Relaxed point defects in BaInCuS3 (Cmcm)

Each is one defect in a periodic cell, named by the atoms that it adds and removes. Nearby atoms may have rearranged, and its site needn't be the most stable one. Unless it was free, the lattice is the bulk crystal's, which may come from another functional.

One Cu vacancy (Ba10Cu9In10S30, net moment 0.9 μB), relaxed in r2SCAN:
59
Lattice="0 0 10.1955 -9.903 -6.5999 0 0 -13.1999 20.391" pbc="T T T"
Ba -3.979 -3.359 2.549
S -1.973 -1.694 4.54
In -5.937 -6.586 5.091
S -3.951 -4.918 5.644
Ba -7.916 -9.87 7.647
S -5.953 -7.405 7.647
Cu -7.934 -6.119 7.647
Cu -3.97 -6.113 7.647
Ba -1.987 -3.27 7.647
S 0 -0.819 7.647
S -3.951 -4.918 9.649
S 0 -4.891 9.652
In -5.937 -6.586 10.202
In -1.911 -6.642 10.279
S -7.93 -8.294 10.754
S -3.98 -8.302 10.753
S -1.973 -1.694 10.754
S -7.815 -12.399 12.744
Ba -5.924 -9.959 12.744
Cu -7.966 -7.072 12.744
Cu -4.063 -7.037 12.744
S -6.021 -5.755 12.744
S -2.088 -5.799 12.744
Ba 0 -3.443 12.744
S -7.93 -8.294 14.735
S -3.98 -8.302 14.736
S 0 -8.379 14.858
In -7.991 -13.242 15.21
In -1.911 -6.642 15.21
S -5.952 -11.518 15.839
S -1.986 -11.502 15.849
S 0 -4.891 15.837
S -7.908 -13.952 17.842
S -3.95 -14.005 17.842
Cu -5.933 -12.713 17.842
Cu -1.968 -12.719 17.842
Ba -3.956 -9.829 17.842
Ba 0 -9.798 17.842
S -1.995 -7.352 17.842
Cu 0 -6.127 17.842
S -7.917 -18.102 19.835
S -5.952 -11.518 19.845
S -1.986 -11.502 19.835
In -3.966 -13.186 20.397
In 0 -13.192 20.396
In -7.991 -13.242 20.475
S 0 -8.379 20.827
S -5.923 -14.902 20.948
Ba -7.955 -16.44 22.94
Cu -1.937 -13.672 22.94
Cu -5.84 -13.637 22.94
S -3.882 -12.355 22.94
S 0 -12.344 22.94
Ba -1.948 -9.84 22.94
S -5.923 -14.902 24.931
In -3.966 -13.186 25.482
In 0 -13.192 25.484
S -7.917 -18.102 26.044
Ba -5.947 -16.429 28.038
